Relaxed structures from a DFT study of these cases:
- H2 adsorbed on a full inhibitor layer of 3-hexyne (bound by hexyne → C6H9* + ½ H2; 2.8 per nm²) on bare TiN(100)
- the reaction C6H9* + H2 → hexyne + H* at a full inhibitor layer of 3-hexyne (bound by hexyne → C6H9* + ½ H2; 2.8 per nm²) on bare TiN(100)

They can include metastable forms and reference structures, such as a clean host or a free molecule. Learned potentials proposed many of the starting structures, and made any amorphous part.

A slab (C30H47N80Ti80), relaxed in r2SCAN+rVV10 with the first 80 atoms held:
237
Lattice="13.3585 0 0 0 13.3585 0 0 0 27.5" pbc="T T F"
N 0 0 6
N 6.679 0 6
Ti 4.676 0.668 6
Ti 11.355 0.668 6
N 2.672 1.336 6
N 9.351 1.336 6
Ti 0.668 2.004 6
Ti 7.347 2.004 6
N 5.343 2.672 6
N 12.023 2.672 6
Ti 3.34 3.34 6
Ti 10.019 3.34 6
N 1.336 4.008 6
N 8.015 4.008 6
Ti 6.011 4.676 6
Ti 12.691 4.676 6
N 4.008 5.343 6
N 10.687 5.343 6
Ti 2.004 6.011 6
Ti 8.683 6.011 6
N 0 6.679 6
N 6.679 6.679 6
Ti 4.676 7.347 6
Ti 11.355 7.347 6
N 2.672 8.015 6
N 9.351 8.015 6
Ti 0.668 8.683 6
Ti 7.347 8.683 6
N 5.343 9.351 6
N 12.023 9.351 6
Ti 3.34 10.019 6
Ti 10.019 10.019 6
N 1.336 10.687 6
N 8.015 10.687 6
Ti 6.011 11.355 6
Ti 12.691 11.355 6
N 4.008 12.023 6
N 10.687 12.023 6
Ti 2.004 12.691 6
Ti 8.683 12.691 6
Ti 0 0 8.112
Ti 6.679 0 8.112
N 4.676 0.668 8.112
N 11.355 0.668 8.112
Ti 2.672 1.336 8.112
Ti 9.351 1.336 8.112
N 0.668 2.004 8.112
N 7.347 2.004 8.112
Ti 5.343 2.672 8.112
Ti 12.023 2.672 8.112
N 3.34 3.34 8.112
N 10.019 3.34 8.112
Ti 1.336 4.008 8.112
Ti 8.015 4.008 8.112
N 6.011 4.676 8.112
N 12.691 4.676 8.112
Ti 4.008 5.343 8.112
Ti 10.687 5.343 8.112
N 2.004 6.011 8.112
N 8.683 6.011 8.112
Ti 0 6.679 8.112
Ti 6.679 6.679 8.112
N 4.676 7.347 8.112
N 11.355 7.347 8.112
Ti 2.672 8.015 8.112
Ti 9.351 8.015 8.112
N 0.668 8.683 8.112
N 7.347 8.683 8.112
Ti 5.343 9.351 8.112
Ti 12.023 9.351 8.112
N 3.34 10.019 8.112
N 10.019 10.019 8.112
Ti 1.336 10.687 8.112
Ti 8.015 10.687 8.112
N 6.011 11.355 8.112
N 12.691 11.355 8.112
Ti 4.008 12.023 8.112
Ti 10.687 12.023 8.112
N 2.004 12.691 8.112
N 8.683 12.691 8.112
N 13.352 0.002 10.239
Ti 4.706 0.668 10.226
Ti 11.336 0.691 10.241
N 2.675 1.333 10.236
Ti 0.649 2.007 10.216
Ti 7.358 1.987 10.234
N 5.352 2.676 10.225
Ti 10.046 3.341 10.241
Ti 3.358 3.357 10.225
N 1.336 4.014 10.238
N 8.016 4.008 10.242
Ti 5.986 4.698 10.228
Ti 12.662 4.668 10.215
N 4.004 5.353 10.249
Ti 2.031 6.025 10.243
Ti 8.689 6.016 10.246
N 0.006 6.681 10.236
Ti 11.351 7.322 10.235
N 9.344 8.014 10.247
Ti 0.687 8.711 10.209
Ti 7.317 8.676 10.244
N 12.016 9.348 10.236
Ti 3.345 9.999 10.248
Ti 9.99 10.023 10.23
N 1.345 10.689 10.24
N 8.014 10.68 10.25
Ti 6.033 11.346 10.245
Ti 12.712 11.352 10.222
N 4.014 12.019 10.248
N 10.684 12.026 10.243
Ti 1.997 12.663 10.219
Ti 8.657 12.696 10.232
N 6.677 13.356 10.245
N 9.351 1.336 10.255
N 12.027 2.668 10.251
N 10.68 5.34 10.258
N 6.678 6.678 10.262
Ti 4.679 7.355 10.261
N 2.673 8.016 10.261
N 5.339 9.354 10.261
Ti 0.001 -0.001 12.228
Ti 2.672 1.335 12.212
Ti 1.339 4.006 12.22
Ti 8.023 4.02 12.222
Ti 13.349 6.68 12.235
Ti 9.357 7.999 12.246
Ti 12.022 9.356 12.216
Ti 4.008 12.023 12.239
Ti 10.689 12.028 12.229
N 0.691 1.996 12.329
N 7.347 2.031 12.309
Ti 5.344 2.669 12.251
N 9.999 3.321 12.332
N 6.024 4.658 12.303
N 12.714 4.695 12.293
N 0.631 8.683 12.268
N 7.358 8.658 12.324
N 3.355 10.031 12.341
N 10.032 10.014 12.345
Ti 8.016 10.674 12.344
N 6.007 11.381 12.319
N 8.695 12.671 12.324
Ti 6.677 0.004 12.391
N 4.662 0.671 12.358
N 11.364 0.663 12.376
Ti 9.333 1.326 12.369
Ti 12.043 2.679 12.365
N 3.327 3.325 12.36
Ti 3.991 5.331 12.392
Ti 10.708 5.32 12.413
N 1.994 6.006 12.352
N 8.685 6.002 12.38
Ti 6.638 6.663 12.385
N 4.66 7.375 12.364
N 11.358 7.352 12.396
Ti 2.643 8.036 12.35
Ti 1.33 10.71 12.401
N 12.679 11.36 12.371
N 2.006 12.705 12.372
Ti 5.345 9.368 12.467
H 5.648 2.404 14.428
H 5.282 3.072 14.427
H 0.739 6.221 14.488
C 6.713 0.2 14.644
C 4.081 5.241 14.645
C 1.389 10.565 14.622
C 12.526 2.86 14.703
H 9.739 4.471 14.749
C 10.772 4.818 14.723
C 5.671 9.634 14.687
C 7.88 0.665 14.838
C 9.176 1.077 14.828
C 11.655 3.746 14.798
C 5.171 5.859 14.835
C 6.416 6.404 14.832
C 1.941 8.024 14.815
H 8.973 8.38 14.826
C 1.745 9.356 14.823
C 6.879 10.054 14.793
C 8.177 10.39 14.835
H 13.175 7.707 14.875
H 10.217 9.649 14.926
H 10.193 12.512 14.854
H 13.274 0.904 15.021
H 9.362 2.138 15.012
H 7.525 4.545 14.964
H 6.49 7.475 15.028
H 2.92 7.6 15.026
H 8.417 11.44 14.987
H 4.665 0.407 15.129
H 11.244 0.551 15.099
H 1.107 2.158 15.101
H 2.055 4.781 15.12
H 8.508 6.011 15.12
C 0.736 7.153 15.074
C 9.212 9.366 15.248
C 10.263 0.142 15.327
H 10.754 6.935 15.287
H 0.053 12.031 15.338
C 0.074 1.924 15.392
C 7.552 5.563 15.374
H 5.328 12.181 15.427
H 1.73 12.51 15.393
H 3.2 3.519 15.46
C 3.058 4.608 15.525
C 5.55 13.25 15.526
C 1.059 11.661 15.583
C 11.025 5.962 15.704
H 3.894 9.997 15.798
H 4.464 8.36 15.873
C 4.805 9.399 15.896
H 12.076 6.005 15.979
H 0.687 6.827 16.119
H 9.232 9.229 16.335
H 10.201 13.331 16.408
H 7.507 5.46 16.465
H 10.455 5.826 16.628
C 13.299 1.947 16.912
C 5.757 0.257 16.992
C 3.118 5.051 16.983
H 5.942 1.329 17.099
H 2.968 6.13 17.064
C 1.118 11.257 17.053
H 12.297 1.64 17.215
C 5.484 9.667 17.234
H 0.432 10.431 17.249
H 0.11 2.957 17.291
H 5.834 10.699 17.3
H 2.123 10.923 17.32
H 0.667 1.277 17.376
H 4.095 4.82 17.412
H 6.354 9.017 17.362
H 6.622 13.089 17.399
H 2.352 4.552 17.581
H 4.882 13.355 17.593
H 0.848 12.088 17.708
H 4.799 9.484 18.065

A slab (C30H47N80Ti80), relaxed in r2SCAN+rVV10 with the first 80 atoms held:
237
Lattice="13.3585 0 0 0 13.3585 0 0 0 27.5" pbc="T T F"
N 0 0 6
N 6.679 0 6
Ti 4.676 0.668 6
Ti 11.355 0.668 6
N 2.672 1.336 6
N 9.351 1.336 6
Ti 0.668 2.004 6
Ti 7.347 2.004 6
N 5.343 2.672 6
N 12.023 2.672 6
Ti 3.34 3.34 6
Ti 10.019 3.34 6
N 1.336 4.008 6
N 8.015 4.008 6
Ti 6.011 4.676 6
Ti 12.691 4.676 6
N 4.008 5.343 6
N 10.687 5.343 6
Ti 2.004 6.011 6
Ti 8.683 6.011 6
N 0 6.679 6
N 6.679 6.679 6
Ti 4.676 7.347 6
Ti 11.355 7.347 6
N 2.672 8.015 6
N 9.351 8.015 6
Ti 0.668 8.683 6
Ti 7.347 8.683 6
N 5.343 9.351 6
N 12.023 9.351 6
Ti 3.34 10.019 6
Ti 10.019 10.019 6
N 1.336 10.687 6
N 8.015 10.687 6
Ti 6.011 11.355 6
Ti 12.691 11.355 6
N 4.008 12.023 6
N 10.687 12.023 6
Ti 2.004 12.691 6
Ti 8.683 12.691 6
Ti 0 0 8.112
Ti 6.679 0 8.112
N 4.676 0.668 8.112
N 11.355 0.668 8.112
Ti 2.672 1.336 8.112
Ti 9.351 1.336 8.112
N 0.668 2.004 8.112
N 7.347 2.004 8.112
Ti 5.343 2.672 8.112
Ti 12.023 2.672 8.112
N 3.34 3.34 8.112
N 10.019 3.34 8.112
Ti 1.336 4.008 8.112
Ti 8.015 4.008 8.112
N 6.011 4.676 8.112
N 12.691 4.676 8.112
Ti 4.008 5.343 8.112
Ti 10.687 5.343 8.112
N 2.004 6.011 8.112
N 8.683 6.011 8.112
Ti 0 6.679 8.112
Ti 6.679 6.679 8.112
N 4.676 7.347 8.112
N 11.355 7.347 8.112
Ti 2.672 8.015 8.112
Ti 9.351 8.015 8.112
N 0.668 8.683 8.112
N 7.347 8.683 8.112
Ti 5.343 9.351 8.112
Ti 12.023 9.351 8.112
N 3.34 10.019 8.112
N 10.019 10.019 8.112
Ti 1.336 10.687 8.112
Ti 8.015 10.687 8.112
N 6.011 11.355 8.112
N 12.691 11.355 8.112
Ti 4.008 12.023 8.112
Ti 10.687 12.023 8.112
N 2.004 12.691 8.112
N 8.683 12.691 8.112
N 13.35 -0.001 10.242
Ti 4.702 0.658 10.215
Ti 11.334 0.692 10.243
N 2.674 1.332 10.232
Ti 0.649 2.007 10.214
Ti 7.369 1.985 10.224
N 5.352 2.676 10.235
Ti 10.047 3.34 10.239
Ti 3.348 3.359 10.216
N 1.334 4.016 10.237
N 8.016 4.009 10.24
Ti 5.988 4.709 10.22
Ti 12.662 4.667 10.215
N 4.004 5.352 10.248
Ti 2.035 6.026 10.242
Ti 8.691 6.016 10.245
N 0.007 6.681 10.239
Ti 11.355 7.336 10.245
Ti 0.677 8.715 10.22
Ti 7.316 8.677 10.248
N 12.015 9.348 10.223
Ti 3.347 9.997 10.248
Ti 9.999 10.02 10.24
N 1.346 10.688 10.245
Ti 6.033 11.347 10.243
Ti 12.707 11.339 10.235
N 4.013 12.017 10.245
N 10.684 12.026 10.246
Ti 1.995 12.663 10.219
Ti 8.657 12.695 10.233
N 6.678 13.356 10.243
N 9.353 1.335 10.255
N 12.026 2.668 10.251
N 10.682 5.343 10.257
N 6.68 6.681 10.262
Ti 4.681 7.354 10.26
N 2.672 8.016 10.258
N 9.344 8.015 10.251
N 5.34 9.353 10.263
N 8.016 10.679 10.251
Ti 0.001 -0.001 12.23
Ti 2.673 1.335 12.208
Ti 5.345 2.671 12.22
Ti 1.339 4.005 12.219
Ti 8.02 4.02 12.221
Ti 13.353 6.677 12.233
Ti 9.353 8.001 12.248
Ti 12.021 9.358 12.248
Ti 4.009 12.025 12.235
Ti 10.685 12.032 12.232
N 4.662 0.674 12.346
N 0.691 1.995 12.328
N 7.34 2.036 12.306
N 9.998 3.324 12.33
N 6.024 4.65 12.303
N 12.715 4.695 12.292
Ti 2.648 8.029 12.348
N 0.639 8.679 12.279
N 7.356 8.66 12.335
N 3.359 10.029 12.328
N 6.005 11.385 12.316
N 8.691 12.677 12.329
Ti 6.674 0.015 12.388
N 11.362 0.664 12.381
Ti 9.327 1.33 12.373
Ti 12.043 2.678 12.366
N 3.332 3.319 12.356
Ti 3.996 5.32 12.397
Ti 10.71 5.321 12.414
N 1.998 6.002 12.352
N 8.684 6.003 12.378
Ti 6.637 6.664 12.386
N 11.356 7.341 12.392
N 4.661 7.373 12.364
N 10.025 10.017 12.355
Ti 1.339 10.71 12.408
Ti 8.008 10.68 12.352
N 12.684 11.369 12.373
N 2.007 12.706 12.372
Ti 5.34 9.369 12.477
H 11.841 9.183 14.381
H 12.493 9.574 14.352
H 0.799 6.216 14.49
C 6.67 0.224 14.644
C 4.11 5.188 14.643
C 1.52 10.549 14.635
C 12.53 2.865 14.699
C 10.783 4.83 14.723
C 5.624 9.655 14.706
C 7.826 0.707 14.833
C 9.119 1.139 14.817
H 4.299 1.6 14.818
C 11.663 3.756 14.798
H 9.749 4.491 14.764
C 5.185 5.833 14.831
C 6.419 6.406 14.825
C 2.034 7.993 14.813
C 1.842 9.324 14.817
C 6.818 10.114 14.789
C 8.106 10.483 14.839
H 9.027 8.519 14.86
H 10.145 12.584 14.901
H 1.108 2.125 15.048
H 9.282 2.203 15.004
H 7.553 4.569 14.986
H 6.467 7.479 15.015
H 3.029 7.574 14.951
H 8.314 11.543 14.971
H 4.862 12.515 15.039
H 11.188 0.633 15.109
H 13.234 0.903 15.077
H 8.518 6.052 15.118
C 0.858 7.106 15.135
H 13.285 7.663 15.057
H 10.155 9.87 15.109
H 2.084 4.765 15.158
H 1.601 12.6 15.22
C 10.21 0.226 15.347
H 10.754 6.951 15.267
C 9.152 9.507 15.325
H 12.549 11.847 15.254
C 0.082 1.935 15.391
C 7.569 5.595 15.38
H 3.209 3.476 15.452
C 3.093 4.563 15.536
C 5.487 13.286 15.509
C 11.054 5.987 15.684
C 1.313 11.635 15.654
C 4.647 1.178 15.766
H 12.113 6.046 15.923
H 4.444 8.39 15.941
H 3.914 10.043 15.92
C 4.812 9.419 15.957
C 13.213 11.698 16.11
H 0.909 6.711 16.156
H 5.233 1.946 16.276
H 10.149 0.086 16.433
H 3.771 0.944 16.377
H 9.077 9.345 16.406
H 7.524 5.508 16.472
H 1.96 11.474 16.525
H 5.816 12.863 16.464
H 10.516 5.854 16.629
H 12.924 10.764 16.597
H 13.049 12.516 16.814
C 0.014 2.037 16.912
C 3.201 4.984 16.998
H 3.086 6.065 17.099
H 0.221 3.06 17.23
H 12.378 1.769 17.272
H 6.423 8.967 17.332
C 5.571 9.647 17.259
H 5.958 10.667 17.32
H 0.746 1.375 17.381
H 4.183 4.718 17.396
H 2.439 4.497 17.61
H 4.924 9.474 18.123

A slab (C30H45N80Ti80), relaxed in r2SCAN+rVV10 with the first 80 atoms held:
235
Lattice="13.3585 0 0 0 13.3585 0 0 0 27.5" pbc="T T F"
N 0 0 6
N 6.679 0 6
Ti 4.676 0.668 6
Ti 11.355 0.668 6
N 2.672 1.336 6
N 9.351 1.336 6
Ti 0.668 2.004 6
Ti 7.347 2.004 6
N 5.343 2.672 6
N 12.023 2.672 6
Ti 3.34 3.34 6
Ti 10.019 3.34 6
N 1.336 4.008 6
N 8.015 4.008 6
Ti 6.011 4.676 6
Ti 12.691 4.676 6
N 4.008 5.343 6
N 10.687 5.343 6
Ti 2.004 6.011 6
Ti 8.683 6.011 6
N 0 6.679 6
N 6.679 6.679 6
Ti 4.676 7.347 6
Ti 11.355 7.347 6
N 2.672 8.015 6
N 9.351 8.015 6
Ti 0.668 8.683 6
Ti 7.347 8.683 6
N 5.343 9.351 6
N 12.023 9.351 6
Ti 3.34 10.019 6
Ti 10.019 10.019 6
N 1.336 10.687 6
N 8.015 10.687 6
Ti 6.011 11.355 6
Ti 12.691 11.355 6
N 4.008 12.023 6
N 10.687 12.023 6
Ti 2.004 12.691 6
Ti 8.683 12.691 6
Ti 0 0 8.112
Ti 6.679 0 8.112
N 4.676 0.668 8.112
N 11.355 0.668 8.112
Ti 2.672 1.336 8.112
Ti 9.351 1.336 8.112
N 0.668 2.004 8.112
N 7.347 2.004 8.112
Ti 5.343 2.672 8.112
Ti 12.023 2.672 8.112
N 3.34 3.34 8.112
N 10.019 3.34 8.112
Ti 1.336 4.008 8.112
Ti 8.015 4.008 8.112
N 6.011 4.676 8.112
N 12.691 4.676 8.112
Ti 4.008 5.343 8.112
Ti 10.687 5.343 8.112
N 2.004 6.011 8.112
N 8.683 6.011 8.112
Ti 0 6.679 8.112
Ti 6.679 6.679 8.112
N 4.676 7.347 8.112
N 11.355 7.347 8.112
Ti 2.672 8.015 8.112
Ti 9.351 8.015 8.112
N 0.668 8.683 8.112
N 7.347 8.683 8.112
Ti 5.343 9.351 8.112
Ti 12.023 9.351 8.112
N 3.34 10.019 8.112
N 10.019 10.019 8.112
Ti 1.336 10.687 8.112
Ti 8.015 10.687 8.112
N 6.011 11.355 8.112
N 12.691 11.355 8.112
Ti 4.008 12.023 8.112
Ti 10.687 12.023 8.112
N 2.004 12.691 8.112
N 8.683 12.691 8.112
N 13.351 0.002 10.239
Ti 4.702 0.658 10.217
Ti 11.334 0.692 10.243
N 2.674 1.333 10.233
Ti 0.649 2.006 10.217
Ti 7.368 1.984 10.226
N 5.352 2.675 10.236
Ti 10.047 3.343 10.241
Ti 3.348 3.36 10.217
N 1.334 4.015 10.238
N 8.016 4.008 10.242
Ti 5.989 4.708 10.221
Ti 12.664 4.668 10.217
N 4.004 5.353 10.249
Ti 2.032 6.026 10.244
Ti 8.69 6.016 10.247
N 0.006 6.681 10.237
Ti 11.351 7.322 10.236
N 9.344 8.014 10.248
Ti 0.688 8.71 10.21
Ti 7.316 8.674 10.246
N 12.016 9.348 10.237
Ti 3.346 10 10.25
Ti 9.989 10.023 10.23
N 1.346 10.688 10.241
Ti 6.035 11.347 10.245
Ti 12.712 11.352 10.222
N 4.014 12.017 10.246
N 10.685 12.026 10.244
Ti 1.996 12.663 10.219
Ti 8.657 12.696 10.232
N 6.678 13.356 10.244
N 9.353 1.336 10.255
N 12.027 2.668 10.252
N 10.681 5.341 10.258
N 6.679 6.68 10.263
Ti 4.678 7.355 10.262
N 2.673 8.017 10.262
N 5.339 9.354 10.263
N 8.014 10.679 10.25
Ti 0.001 -0.001 12.229
Ti 2.674 1.335 12.209
Ti 5.345 2.67 12.222
Ti 1.339 4.006 12.221
Ti 8.019 4.018 12.223
Ti 13.349 6.68 12.235
Ti 9.357 8 12.248
Ti 12.022 9.356 12.217
Ti 4.008 12.023 12.237
Ti 10.69 12.028 12.23
N 0.692 1.996 12.329
N 7.341 2.034 12.311
N 9.999 3.322 12.331
N 6.022 4.65 12.305
N 12.714 4.695 12.295
N 0.631 8.683 12.269
N 7.357 8.659 12.327
N 3.356 10.031 12.341
N 10.031 10.015 12.346
Ti 8.015 10.677 12.345
N 6.007 11.384 12.317
N 8.694 12.672 12.323
Ti 6.675 0.013 12.393
N 4.664 0.673 12.35
N 11.364 0.663 12.377
Ti 9.332 1.326 12.369
Ti 12.043 2.679 12.366
N 3.332 3.321 12.358
Ti 3.995 5.324 12.395
Ti 10.708 5.319 12.415
N 1.995 6.005 12.353
N 8.685 6.002 12.38
Ti 6.637 6.662 12.387
N 4.66 7.375 12.366
N 11.358 7.352 12.396
Ti 2.645 8.034 12.352
Ti 1.329 10.709 12.401
N 12.679 11.36 12.373
N 2.007 12.706 12.371
Ti 5.345 9.37 12.472
H 0.733 6.231 14.489
C 6.705 0.206 14.648
C 4.085 5.21 14.646
C 1.402 10.57 14.623
C 12.53 2.859 14.706
H 9.741 4.468 14.75
C 10.773 4.816 14.722
C 5.669 9.652 14.691
C 7.872 0.666 14.836
C 9.169 1.083 14.819
H 4.329 1.588 14.825
C 11.658 3.744 14.798
C 5.169 5.838 14.831
C 6.413 6.39 14.82
C 1.947 8.026 14.814
H 8.952 8.382 14.821
C 1.756 9.359 14.824
C 6.876 10.077 14.795
C 8.177 10.4 14.835
H 10.199 12.523 14.848
H 13.18 7.721 14.887
H 10.209 9.638 14.923
H 13.273 0.902 15.022
H 9.347 2.143 15.011
H 7.524 4.536 14.965
H 6.48 7.462 15.014
H 2.925 7.598 15.021
H 8.428 11.447 14.989
H 11.238 0.569 15.1
H 1.113 2.152 15.091
H 2.049 4.793 15.11
H 8.505 6.006 15.127
C 0.74 7.161 15.078
H 4.9 12.509 15.079
C 9.202 9.365 15.245
C 10.26 0.153 15.322
H 10.742 6.931 15.291
C 0.081 1.922 15.389
H 3.166 3.505 15.446
C 7.548 5.556 15.374
H 0.063 12.018 15.368
H 1.73 12.532 15.357
C 3.047 4.593 15.517
C 5.53 13.286 15.53
C 1.085 11.671 15.582
C 11.027 5.96 15.702
C 4.693 1.184 15.774
H 3.902 10.009 15.82
H 4.462 8.367 15.867
C 4.809 9.404 15.903
H 12.08 6.012 15.966
H 0.696 6.832 16.122
H 5.286 1.961 16.261
H 9.221 9.225 16.331
H 3.827 0.961 16.404
H 10.194 13.339 16.403
H 7.494 5.454 16.464
H 5.867 12.882 16.49
H 10.468 5.817 16.633
C 13.316 1.951 16.91
C 3.112 5.026 16.978
H 2.988 6.108 17.067
C 1.203 11.289 17.054
H 12.316 1.646 17.222
C 5.5 9.647 17.239
H 0.133 2.961 17.285
H 0.547 10.448 17.284
H 5.863 10.674 17.315
H 2.225 10.986 17.291
H 0.687 1.28 17.371
H 4.082 4.768 17.407
H 6.362 8.984 17.354
H 2.333 4.54 17.57
H 0.933 12.122 17.707
H 4.817 9.461 18.072

A slab (C30H45N80Ti80), relaxed in r2SCAN+rVV10 with the first 80 atoms held:
235
Lattice="13.3585 0 0 0 13.3585 0 0 0 27.5" pbc="T T F"
N 0 0 6
N 6.679 0 6
Ti 4.676 0.668 6
Ti 11.355 0.668 6
N 2.672 1.336 6
N 9.351 1.336 6
Ti 0.668 2.004 6
Ti 7.347 2.004 6
N 5.343 2.672 6
N 12.023 2.672 6
Ti 3.34 3.34 6
Ti 10.019 3.34 6
N 1.336 4.008 6
N 8.015 4.008 6
Ti 6.011 4.676 6
Ti 12.691 4.676 6
N 4.008 5.343 6
N 10.687 5.343 6
Ti 2.004 6.011 6
Ti 8.683 6.011 6
N 0 6.679 6
N 6.679 6.679 6
Ti 4.676 7.347 6
Ti 11.355 7.347 6
N 2.672 8.015 6
N 9.351 8.015 6
Ti 0.668 8.683 6
Ti 7.347 8.683 6
N 5.343 9.351 6
N 12.023 9.351 6
Ti 3.34 10.019 6
Ti 10.019 10.019 6
N 1.336 10.687 6
N 8.015 10.687 6
Ti 6.011 11.355 6
Ti 12.691 11.355 6
N 4.008 12.023 6
N 10.687 12.023 6
Ti 2.004 12.691 6
Ti 8.683 12.691 6
Ti 0 0 8.112
Ti 6.679 0 8.112
N 4.676 0.668 8.112
N 11.355 0.668 8.112
Ti 2.672 1.336 8.112
Ti 9.351 1.336 8.112
N 0.668 2.004 8.112
N 7.347 2.004 8.112
Ti 5.343 2.672 8.112
Ti 12.023 2.672 8.112
N 3.34 3.34 8.112
N 10.019 3.34 8.112
Ti 1.336 4.008 8.112
Ti 8.015 4.008 8.112
N 6.011 4.676 8.112
N 12.691 4.676 8.112
Ti 4.008 5.343 8.112
Ti 10.687 5.343 8.112
N 2.004 6.011 8.112
N 8.683 6.011 8.112
Ti 0 6.679 8.112
Ti 6.679 6.679 8.112
N 4.676 7.347 8.112
N 11.355 7.347 8.112
Ti 2.672 8.015 8.112
Ti 9.351 8.015 8.112
N 0.668 8.683 8.112
N 7.347 8.683 8.112
Ti 5.343 9.351 8.112
Ti 12.023 9.351 8.112
N 3.34 10.019 8.112
N 10.019 10.019 8.112
Ti 1.336 10.687 8.112
Ti 8.015 10.687 8.112
N 6.011 11.355 8.112
N 12.691 11.355 8.112
Ti 4.008 12.023 8.112
Ti 10.687 12.023 8.112
N 2.004 12.691 8.112
N 8.683 12.691 8.112
N 13.352 0 10.241
Ti 4.705 0.656 10.219
Ti 11.341 0.7 10.24
N 2.673 1.333 10.238
Ti 0.638 2.008 10.215
Ti 7.367 1.988 10.231
N 5.349 2.674 10.237
Ti 10.045 3.32 10.233
Ti 3.344 3.36 10.222
N 1.337 4.013 10.238
N 8.019 4.007 10.244
Ti 12.679 4.649 10.218
Ti 5.989 4.7 10.218
N 10.682 5.341 10.248
N 4.003 5.352 10.25
Ti 2.029 6.027 10.244
Ti 8.669 6.02 10.237
N 0.006 6.678 10.237
Ti 11.362 7.343 10.226
N 9.345 8.015 10.242
Ti 0.69 8.71 10.211
Ti 7.317 8.679 10.24
N 12.018 9.354 10.234
Ti 9.989 10.025 10.228
N 1.347 10.689 10.243
Ti 6.034 11.345 10.247
Ti 12.713 11.351 10.224
N 4.014 12.016 10.248
N 10.686 12.03 10.246
Ti 1.997 12.664 10.222
Ti 8.659 12.702 10.235
N 6.679 13.356 10.246
N 9.353 1.333 10.257
N 12.023 2.67 10.251
N 6.675 6.679 10.259
Ti 4.681 7.352 10.265
N 2.675 8.016 10.265
N 5.338 9.352 10.262
Ti 3.346 10 10.252
N 8.014 10.683 10.251
Ti 0.002 0.002 12.233
Ti 2.678 1.333 12.213
Ti 5.345 2.67 12.224
Ti 1.333 4.007 12.225
Ti 8.025 4.017 12.234
Ti 10.694 5.336 12.25
Ti 13.348 6.68 12.235
Ti 9.359 8.009 12.239
Ti 12.022 9.354 12.217
Ti 4.01 12.02 12.241
Ti 10.69 12.024 12.232
N 0.685 1.998 12.318
N 7.344 2.034 12.315
N 6.021 4.648 12.29
N 12.697 4.694 12.329
N 0.632 8.681 12.269
N 7.361 8.657 12.316
N 3.358 10.027 12.346
N 10.032 10.017 12.344
Ti 8.015 10.677 12.347
N 6.008 11.38 12.325
N 8.695 12.67 12.321
Ti 6.676 0.012 12.402
N 4.665 0.672 12.354
N 11.366 0.662 12.366
Ti 9.336 1.33 12.372
N 3.331 3.322 12.365
N 10.015 3.344 12.369
Ti 3.994 5.33 12.402
N 1.994 6.003 12.354
N 8.691 6.009 12.363
Ti 6.653 6.653 12.373
N 4.664 7.369 12.37
N 11.355 7.35 12.39
Ti 2.642 8.03 12.353
Ti 1.33 10.708 12.408
N 12.68 11.36 12.372
N 2.007 12.705 12.375
Ti 12.036 2.676 12.472
Ti 5.348 9.354 12.473
H 0.67 6.21 14.471
C 6.732 0.197 14.645
C 12.367 2.757 14.635
C 4.13 5.249 14.645
C 1.39 10.547 14.624
C 5.694 9.562 14.685
C 7.909 0.638 14.833
C 9.21 1.028 14.815
H 4.368 1.598 14.833
H 7.34 4.192 14.791
H 8.595 5.455 14.816
C 5.264 5.79 14.834
C 6.556 6.209 14.817
C 1.887 7.995 14.845
H 9.029 8.356 14.799
C 1.715 9.329 14.838
C 6.892 10.006 14.8
C 8.187 10.357 14.838
H 10.226 12.459 14.788
H 1.079 2.329 14.948
H 13.117 7.705 14.867
H 10.241 9.653 14.923
H 0.069 0.924 14.95
H 9.423 2.088 14.969
H 8.415 11.407 15.01
H 11.276 0.5 15.078
C 0.668 7.134 15.072
H 6.759 7.247 15.087
H 2.858 7.558 15.068
H 4.926 12.514 15.109
H 2.097 4.876 15.168
C 7.609 5.183 15.189
C 9.241 9.344 15.235
C 10.296 0.078 15.287
C 0.107 1.964 15.311
C 11.584 3.55 15.3
H 0.083 12.041 15.342
H 1.765 12.49 15.382
H 3.194 3.563 15.469
C 3.101 4.653 15.546
C 5.564 13.294 15.546
C 1.083 11.653 15.583
H 11.777 6.186 15.708
C 4.737 1.199 15.784
H 4.548 8.195 15.816
H 3.883 9.802 15.775
C 10.732 4.326 15.942
C 4.824 9.253 15.873
H 10.069 6.377 16.112
H 0.595 6.785 16.108
H 5.339 1.976 16.26
H 9.817 3.873 16.324
H 7.693 5.052 16.274
C 10.961 5.769 16.294
H 9.26 9.192 16.32
H 3.873 0.989 16.42
H 10.229 13.233 16.362
H 5.909 12.898 16.507
C 0.094 1.972 16.832
C 3.215 5.08 17.006
H 3.095 6.161 17.104
C 1.145 11.26 17.055
H 0.927 1.392 17.237
H 12.52 1.552 17.216
H 0.169 2.993 17.211
C 5.467 9.53 17.226
H 0.441 10.452 17.266
H 5.75 10.581 17.318
H 2.144 10.906 17.317
H 4.197 4.817 17.404
H 11.21 5.891 17.354
H 6.374 8.933 17.354
H 2.453 4.593 17.619
H 0.899 12.105 17.702
H 4.783 9.287 18.042
